Relaxed structures: Pnnm Zr2Se(100) on C2/m Ni3Sn4(20-1)

2 cells of Zr2Se(100) on 4 of Ni3Sn4(20-1), with [001] along [1-12]; the film is strained by +1.7% and −4.5% in the plane and +1.3% along its normal. The learned potential PET-MAD placed the film on the substrate, for up to three pairs of terminations. DFT then relaxed up to 6 Å on each side of the interface, with the rest of the substrate held and the rest of the film rigid, and the same atoms of each slab alone.

The interface (36 Ni, 24 Se, 48 Sn and 48 Zr atoms), relaxed in r2SCAN+rVV10:
156
Lattice="-2.0203 6.8793 0 -14.1422 -6.8793 0 0 0 40.32" pbc="T T F"
Sn -12.126 -4.516 7.299
Sn -10.106 2.363 7.299
Sn -6.065 2.363 7.299
Sn -2.025 2.363 7.299
Sn -14.144 -2.137 7.516
Sn -10.103 -2.137 7.516
Sn -6.063 -2.137 7.516
Sn -4.042 4.742 7.516
Sn -12.125 -0.068 8.872
Sn -8.084 -0.068 8.872
Sn -4.043 -0.068 8.872
Sn -2.023 6.811 8.872
Ni -12.121 -2.721 9.28
Ni -8.08 -2.721 9.28
Ni -6.06 4.158 9.28
Ni -2.019 4.158 9.28
Ni -12.121 -5.489 9.636
Ni -10.101 1.39 9.636
Ni -6.061 1.39 9.636
Ni -2.02 1.39 9.636
Ni -14.141 -1.28 10.131
Ni -10.101 -1.28 10.131
Ni -6.06 -1.28 10.131
Ni -4.04 5.6 10.131
Sn -14.141 -3.991 10.265
Sn -10.101 -3.991 10.265
Sn -8.08 2.888 10.265
Sn -4.04 2.888 10.265
Sn -12.121 -1.808 11.725
Sn -8.081 -1.808 11.725
Sn -4.04 -1.808 11.725
Sn -2.02 5.071 11.725
Sn -14.143 0.519 11.995
Sn -10.102 0.519 11.995
Sn -6.062 0.519 11.995
Sn -2.021 0.519 11.995
Sn -14.142 -4.183 13.3
Sn -10.101 -4.183 13.3
Sn -8.081 2.696 13.3
Sn -4.041 2.696 13.3
Ni -12.122 -0.025 13.633
Ni -8.081 -0.025 13.633
Ni -4.041 -0.025 13.633
Ni -2.02 6.855 13.633
Ni -12.122 -2.729 14.05
Ni -8.081 -2.73 14.05
Ni -6.061 4.15 14.05
Ni -2.02 4.15 14.05
Ni -6.059 1.459 14.447
Ni -12.133 -5.474 14.459
Ni -10.037 1.446 14.474
Ni -2.079 1.435 14.474
Sn -10.092 -1.257 14.808
Sn -6.052 -1.26 14.81
Sn -4.065 5.611 14.836
Sn -14.149 -1.266 14.885
Sn -14.256 -6.075 16.108
Sn -12.045 0.936 16.082
Sn -4.127 0.758 16.224
Sn -12.133 -3.654 16.266
Sn -7.95 0.812 16.265
Sn -7.886 -3.594 16.418
Sn -2.21 3.237 16.403
Sn -6.08 3.314 16.42
Sn -9.917 -1.519 17.726
Ni -14.284 -4.267 17.844
Sn -14.277 -1.589 17.829
Ni -9.977 -4.204 17.959
Ni -4.2 2.616 18.02
Ni -7.951 2.826 18.077
Ni -12.053 -2.617 18.472
Ni -12.025 0.033 18.459
Sn -4.253 5.124 18.575
Ni -2.18 6.778 18.577
Sn -12.208 -5.395 18.66
Ni -7.964 -0.138 18.771
Ni -2.03 3.894 18.948
Sn -9.868 1.505 19.003
Sn -2.363 1.237 19.072
Sn -5.851 -1.702 19.152
Ni -8.201 -2.725 19.293
Sn -6.133 1.552 19.429
Ni -5.796 3.97 20.273
Ni -4.233 -0.02 20.389
Se -12.012 -3.148 20.675
Zr -10.302 -1.059 20.718
Se -12.868 0.046 20.668
Zr -9.628 -4.468 20.97
Se -2.243 6.26 21.065
Se -1.244 2.863 21.153
Zr -8.311 3.043 21.391
Zr -7.247 -0.383 21.578
Zr -12.973 -5.352 21.828
Zr -14.008 -1.9 21.934
Zr -5.271 1.88 22.247
Zr -4.328 -1.627 22.344
Zr -2.267 0.69 22.386
Zr -3.299 4.178 22.374
Se -8.626 -2.506 22.498
Se -9.64 0.939 22.485
Zr -11.339 -3.114 23.255
Zr -12.341 0.31 23.251
Zr -14.757 -3.957 23.97
Zr -15.777 -0.498 23.965
Se -3.345 2.298 24.382
Se -4.367 5.733 24.406
Zr -6.686 -2.1 24.483
Zr -9.679 -0.903 24.5
Zr -7.686 1.366 24.479
Zr -10.72 2.522 24.5
Zr -4.816 0.134 24.997
Zr -5.8 3.545 25.018
Zr -13.209 -1.75 25.446
Zr -12.207 -5.187 25.465
Se -10.774 -2.983 25.895
Se -11.785 0.452 25.897
Zr -1.509 0.868 26.033
Zr -2.519 4.308 26.033
Se -7.202 -0.399 26.617
Se -8.213 3.04 26.617
Se -14.281 -3.837 26.73
Se -15.291 -0.397 26.73
Zr -8.574 -2.573 27.311
Zr -9.584 0.866 27.311
Se -3.708 0.459 27.511
Se -4.718 3.899 27.511
Zr -5.137 -1.743 27.979
Zr -6.147 1.696 27.979
Zr -11.883 -3.336 28.336
Zr -12.894 0.104 28.336
Zr -13.764 -5.536 28.778
Zr -14.774 -2.097 28.778
Zr -2.687 2.554 28.839
Zr -3.697 5.993 28.839
Se -10.408 -1.172 28.887
Se -11.418 2.267 28.887
Zr -7.66 -0.527 29.474
Zr -8.67 2.913 29.474
Zr -4.349 0.311 30.235
Zr -5.359 3.751 30.235
Zr -9.226 -2.751 30.814
Zr -10.236 0.689 30.814
Zr -11.324 -4.978 30.934
Zr -12.335 -1.539 30.934
Se -1.569 0.991 30.867
Se -2.579 4.431 30.867
Zr -14.174 -3.709 31.257
Zr -15.184 -0.269 31.257
Zr -5.87 -1.923 31.714
Zr -6.88 1.516 31.714
Zr -2.55 -1.085 32.207
Zr -3.56 2.355 32.207
Se -8.331 -0.683 32.283
Se -9.341 2.756 32.283
Se -4.819 0.169 33.097
Se -5.829 3.608 33.097

The strained slab of Pnnm Zr2Se(100) alone (24 Se and 48 Zr atoms), relaxed in r2SCAN+rVV10:
72
Lattice="-2.0203 6.8793 0 -14.1422 -6.8793 0 0 0 25.92" pbc="T T F"
Se -11.838 -3.252 6.548
Se -12.848 0.188 6.547
Se -1.212 2.757 7.314
Se -2.222 6.196 7.314
Zr -9.533 -4.5 7.416
Zr -10.543 -1.06 7.416
Zr -12.899 -5.354 7.912
Zr -13.909 -1.915 7.912
Zr -7.093 -0.214 8.322
Zr -8.103 3.226 8.322
Zr -4.207 -1.529 8.633
Zr -5.217 1.911 8.633
Se -8.608 -2.428 8.821
Zr -2.133 0.683 8.787
Se -9.618 1.012 8.821
Zr -3.144 4.123 8.787
Zr -11.372 -3.119 9.398
Zr -12.382 0.321 9.398
Zr -14.713 -3.955 10.161
Zr -15.723 -0.515 10.161
Se -3.3 2.282 10.747
Se -4.31 5.721 10.748
Zr -6.66 -2.067 10.85
Zr -9.727 -0.882 10.818
Zr -7.67 1.373 10.85
Zr -10.737 2.558 10.818
Zr -4.78 0.135 11.271
Zr -5.79 3.575 11.271
Zr -12.185 -5.174 11.667
Zr -13.195 -1.735 11.667
Se -10.77 -2.98 12.134
Se -11.78 0.46 12.134
Zr -1.484 0.886 12.315
Zr -2.494 4.325 12.315
Se -7.177 -0.382 12.899
Se -8.187 3.058 12.899
Se -14.255 -3.819 13.012
Se -15.265 -0.38 13.012
Zr -8.548 -2.556 13.593
Zr -9.559 0.883 13.593
Se -3.683 0.476 13.793
Se -4.693 3.916 13.793
Zr -5.111 -1.726 14.261
Zr -6.121 1.714 14.261
Zr -11.858 -3.318 14.618
Zr -12.868 0.121 14.618
Zr -13.739 -5.519 15.06
Zr -14.749 -2.079 15.06
Zr -2.662 2.571 15.121
Zr -3.672 6.011 15.121
Se -10.383 -1.155 15.169
Se -11.393 2.284 15.169
Zr -7.634 -0.51 15.756
Zr -8.644 2.93 15.756
Zr -4.323 0.329 16.517
Zr -5.333 3.768 16.517
Zr -9.2 -2.733 17.096
Zr -10.211 0.706 17.096
Se -1.544 1.008 17.149
Se -2.554 4.448 17.149
Zr -11.299 -4.961 17.216
Zr -12.309 -1.521 17.216
Zr -14.148 -3.692 17.539
Zr -15.159 -0.252 17.539
Zr -5.844 -1.906 17.996
Zr -6.854 1.534 17.996
Zr -2.524 -1.068 18.489
Zr -3.535 2.372 18.489
Se -8.305 -0.666 18.566
Se -9.315 2.773 18.566
Se -4.793 0.186 19.379
Se -5.804 3.626 19.379

The interface (36 Ni, 24 Se, 48 Sn and 48 Zr atoms), relaxed in r2SCAN+rVV10:
156
Lattice="-2.0203 6.8793 0 -14.1422 -6.8793 0 0 0 40.32" pbc="T T F"
Sn -14.141 -2.435 6.927
Sn -10.1 -2.435 6.927
Sn -6.059 -2.435 6.927
Sn -4.039 4.444 6.927
Sn -12.122 -0.12 8.144
Sn -8.081 -0.12 8.144
Sn -4.041 -0.12 8.144
Sn -2.02 6.759 8.144
Ni -12.121 -2.75 8.576
Ni -8.08 -2.75 8.576
Ni -6.06 4.13 8.576
Ni -2.019 4.13 8.576
Ni -12.121 -5.494 8.855
Ni -10.101 1.385 8.855
Ni -6.06 1.385 8.855
Ni -2.019 1.385 8.855
Ni -14.141 -1.272 9.395
Ni -10.101 -1.272 9.395
Ni -6.06 -1.272 9.395
Ni -4.04 5.607 9.395
Sn -14.141 -4.05 9.531
Sn -10.101 -4.05 9.531
Sn -8.08 2.829 9.531
Sn -4.04 2.829 9.531
Sn -12.121 -1.821 10.979
Sn -8.081 -1.821 10.979
Sn -4.04 -1.821 10.979
Sn -2.02 5.059 10.979
Sn -14.142 0.51 11.228
Sn -10.102 0.51 11.228
Sn -6.061 0.51 11.228
Sn -2.021 0.51 11.228
Sn -14.142 -4.183 12.546
Sn -10.101 -4.183 12.546
Sn -8.081 2.696 12.546
Sn -4.041 2.696 12.546
Ni -12.122 -0.025 12.879
Ni -8.081 -0.025 12.879
Ni -4.041 -0.025 12.879
Ni -2.02 6.855 12.879
Ni -12.122 -2.729 13.296
Ni -8.081 -2.73 13.296
Ni -6.061 4.15 13.296
Ni -2.02 4.15 13.296
Ni -12.122 -5.434 13.712
Ni -10.101 1.445 13.712
Ni -6.061 1.445 13.712
Ni -2.02 1.445 13.712
Sn -14.142 -1.276 14.045
Sn -10.101 -1.276 14.045
Sn -6.061 -1.276 14.045
Sn -4.041 5.603 14.045
Sn -14.178 -5.948 15.347
Sn -12.068 0.94 15.36
Sn -8.107 0.895 15.447
Sn -4.073 0.914 15.381
Sn -12.107 -3.702 15.577
Sn -2.074 3.229 15.602
Sn -8.07 -3.607 15.709
Sn -6.1 3.193 15.676
Sn -14.172 -1.171 16.78
Sn -6.087 -1.427 17.106
Sn -4.103 5.405 17.149
Ni -14.17 -4.174 17.215
Ni -10.109 -4.174 17.255
Sn -10.067 -1.415 17.277
Ni -4.057 2.672 17.342
Ni -8.121 2.651 17.396
Ni -12.162 0.07 17.714
Ni -0.036 0.06 17.711
Ni -12.143 -2.631 17.752
Ni -4.14 0.046 17.753
Ni -8.045 0.111 17.892
Ni -1.962 4.248 17.91
Ni -6.116 4.041 18.089
Ni -8.049 -2.611 18.189
Sn -2.048 1.511 18.423
Sn -12.148 -5.189 18.595
Sn -10.247 1.543 18.624
Sn -5.983 1.57 19.05
Sn -13.965 -2.272 19.296
Sn -3.882 -1.241 19.937
Sn -8.383 3.489 19.948
Zr -3.459 3.765 19.885
Sn -8.238 -0.887 20.253
Se -1.941 6.025 20.947
Se -14.881 -4.127 21.064
Zr -2.127 0.59 21.356
Se -11.357 -3.222 21.486
Se -12.328 0.242 21.455
Zr -12.74 -5.471 21.984
Zr -6.213 3.425 22.052
Zr -13.739 -1.933 22.199
Zr -5.331 0.057 22.187
Zr -8.325 1.292 22.428
Zr -7.236 -2.287 22.653
Zr -10.307 -1.103 22.743
Zr -9.336 -4.519 22.796
Se -3.823 2.25 22.77
Se -2.905 -1.309 23.079
Zr -1.167 2.711 23.635
Zr -2.211 6.212 23.604
Zr -11.92 -3.346 24.288
Zr -12.945 0.162 24.286
Se -10.199 0.773 24.726
Se -9.192 -2.651 24.764
Zr -4.881 -1.695 24.927
Zr -2.878 0.593 24.921
Zr -5.855 1.733 24.86
Zr -3.846 3.967 24.976
Zr -7.732 -0.464 25.311
Zr -8.739 2.928 25.328
Zr -14.469 -2.051 25.789
Zr -13.441 -5.5 25.856
Se -1.734 2.625 26.281
Se -2.764 6.075 26.266
Zr -10.001 -4.667 26.4
Zr -11.011 -1.227 26.4
Se -5.318 0.04 26.984
Se -6.328 3.48 26.984
Se -12.382 -3.401 27.097
Se -13.392 0.038 27.097
Zr -2.936 -1.225 27.678
Zr -3.947 2.215 27.678
Se -8.812 -0.818 27.878
Se -9.823 2.622 27.878
Zr -6.374 -2.055 28.346
Zr -7.384 1.385 28.346
Zr -14.779 -3.902 28.703
Zr -15.789 -0.463 28.703
Zr -11.888 -5.141 29.144
Zr -12.899 -1.702 29.144
Zr -9.833 -2.913 29.206
Zr -10.843 0.527 29.206
Se -2.112 0.814 29.253
Se -3.122 4.253 29.253
Zr -4.861 0.168 29.841
Zr -5.871 3.608 29.841
Zr -8.172 -0.67 30.601
Zr -9.182 2.769 30.601
Se -9.941 -4.789 31.234
Se -10.951 -1.35 31.234
Zr -2.284 -1.048 31.18
Zr -3.295 2.392 31.18
Zr -14.328 -5.699 31.3
Zr -15.338 -2.26 31.3
Zr -12.489 -3.529 31.623
Zr -13.499 -0.09 31.623
Zr -5.64 -1.875 32.08
Zr -6.651 1.564 32.08
Zr -8.96 -2.713 32.574
Zr -9.971 0.726 32.574
Se -4.19 0.325 32.65
Se -5.2 3.764 32.65
Se -7.702 -0.527 33.464
Se -8.712 2.912 33.464

The interface (36 Ni, 24 Se, 48 Sn and 48 Zr atoms), relaxed in r2SCAN+rVV10:
156
Lattice="-2.0203 6.8793 0 -14.1422 -6.8793 0 0 0 40.32" pbc="T T F"
Sn -12.124 -2.914 7.222
Sn -8.083 -2.914 7.222
Sn -6.063 3.965 7.222
Sn -2.022 3.965 7.222
Ni -12.123 -5.458 7.764
Ni -10.103 1.422 7.764
Ni -6.062 1.421 7.764
Ni -2.022 1.421 7.764
Ni -14.144 -1.387 7.877
Ni -10.104 -1.387 7.877
Ni -6.063 -1.387 7.877
Ni -4.043 5.493 7.877
Sn -14.144 -6.758 8.346
Sn -12.123 0.121 8.346
Sn -8.083 0.121 8.346
Sn -4.042 0.121 8.346
Ni -14.145 -3.99 8.403
Ni -10.104 -3.99 8.403
Ni -8.084 2.889 8.403
Ni -4.043 2.889 8.403
Sn -12.123 -4.541 10.047
Sn -10.103 2.338 10.047
Sn -6.062 2.338 10.047
Sn -2.022 2.338 10.047
Sn -14.143 -2.184 10.253
Sn -10.102 -2.184 10.253
Sn -6.062 -2.184 10.253
Sn -4.041 4.696 10.253
Sn -12.123 -0.033 11.491
Sn -8.082 -0.033 11.491
Sn -4.041 -0.033 11.491
Sn -2.021 6.846 11.491
Ni -12.122 -2.754 11.91
Ni -8.081 -2.754 11.91
Ni -6.061 4.125 11.91
Ni -2.02 4.125 11.91
Ni -12.122 -5.459 12.327
Ni -10.101 1.42 12.327
Ni -6.061 1.42 12.327
Ni -2.02 1.42 12.327
Ni -14.142 -1.285 12.743
Ni -10.101 -1.285 12.743
Ni -6.061 -1.285 12.743
Ni -4.041 5.595 12.743
Sn -14.142 -4.005 13.076
Sn -10.101 -4.005 13.076
Sn -8.081 2.874 13.076
Sn -4.041 2.874 13.076
Sn -8.074 -1.781 14.326
Sn -12.141 -1.781 14.377
Sn -4.019 -1.795 14.373
Sn -2.03 5.067 14.449
Sn -14.205 0.498 14.664
Sn -10.137 0.523 14.65
Sn -6.008 0.52 14.662
Sn -2.008 0.512 14.705
Sn -10.14 -4.084 16.02
Sn -8.024 2.645 15.984
Sn -14.236 -4.172 16.061
Sn -4.015 2.705 16.142
Ni -12.18 0.039 16.222
Ni -8.098 -0.039 16.199
Ni -3.97 -0.025 16.301
Ni -2.082 6.835 16.44
Ni -12.192 -2.658 16.743
Ni -8.125 -2.622 16.675
Ni -6.068 4.115 16.714
Ni -1.989 4.175 16.867
Ni -12.21 -5.326 16.979
Ni -6 1.418 17.141
Ni -10.108 1.522 17.083
Sn -5.974 -1.221 17.359
Ni -2.066 1.467 17.369
Sn -10.199 -1.151 17.522
Sn -4.127 5.622 17.551
Sn -14.127 -1.215 17.754
Sn -12.292 1.058 18.597
Sn -7.887 0.68 18.703
Sn -9.277 3.327 18.793
Sn -14.162 -6.288 18.997
Sn -12.453 -3.671 19.045
Sn -4.174 1.302 19.078
Sn -1.67 3.178 19.327
Sn -4.05 4.805 20.277
Se -9.318 -2.155 20.543
Zr -11.784 -1.031 20.772
Se -10.308 1.209 20.777
Zr -10.628 -4.348 21.167
Se -5.836 -1.309 21.188
Se -6.85 2.173 21.331
Zr -13.902 -4.959 21.636
Zr -15.026 -1.642 21.588
Zr -8.226 -0.066 21.772
Zr -7.254 -3.478 21.871
Zr -2.796 2.962 22.207
Zr -1.772 -0.201 22.509
Se -13.605 0.466 22.515
Zr -4.842 0.759 22.522
Se -12.569 -2.876 22.587
Zr -5.859 4.268 22.551
Zr -9.847 -2.23 23.275
Zr -10.874 1.111 23.343
Zr -6.479 -1.431 24.016
Zr -7.503 1.986 24.051
Se -3.734 -0.786 24.537
Se -4.745 2.64 24.475
Zr -11.52 -4.51 24.555
Zr -14.555 -3.314 24.553
Zr -12.548 -1.059 24.56
Zr -15.543 0.128 24.555
Zr -2.286 1.387 25.103
Zr -3.276 4.797 25.069
Zr -8.015 -3.65 25.526
Zr -9.037 -0.22 25.532
Se -10.459 -2.428 25.947
Se -11.474 1.025 25.972
Zr -5.584 0.613 26.109
Zr -6.594 4.053 26.109
Se -14.033 -4.998 26.692
Se -15.043 -1.559 26.692
Se -6.955 -1.561 26.806
Se -7.965 1.879 26.806
Zr -12.661 -2.824 27.387
Zr -13.671 0.615 27.387
Se -3.385 1.022 27.586
Se -4.395 4.462 27.586
Zr -0.946 -0.215 28.054
Zr -1.956 3.225 28.054
Zr -9.352 -2.062 28.412
Zr -10.362 1.378 28.412
Zr -4.406 -1.072 28.915
Zr -7.471 0.139 28.853
Zr -5.416 2.368 28.915
Zr -8.481 3.578 28.853
Se -10.827 -4.225 28.962
Se -11.837 -0.786 28.962
Zr -13.575 -4.871 29.549
Zr -14.586 -1.431 29.549
Zr -2.744 1.17 30.31
Zr -3.754 4.61 30.31
Zr -12.009 -2.647 30.889
Se -5.524 0.491 30.943
Zr -13.019 0.793 30.889
Se -6.534 3.93 30.943
Zr -8.901 -3.859 31.009
Zr -9.911 -0.419 31.009
Zr -7.061 -1.689 31.332
Zr -8.072 1.751 31.332
Zr -0.213 -0.035 31.789
Zr -1.223 3.405 31.789
Zr -3.533 -0.873 32.282
Zr -4.543 2.567 32.282
Se -12.905 -4.714 32.359
Se -13.915 -1.275 32.359
Se -2.274 1.313 33.172
Se -3.284 4.753 33.172
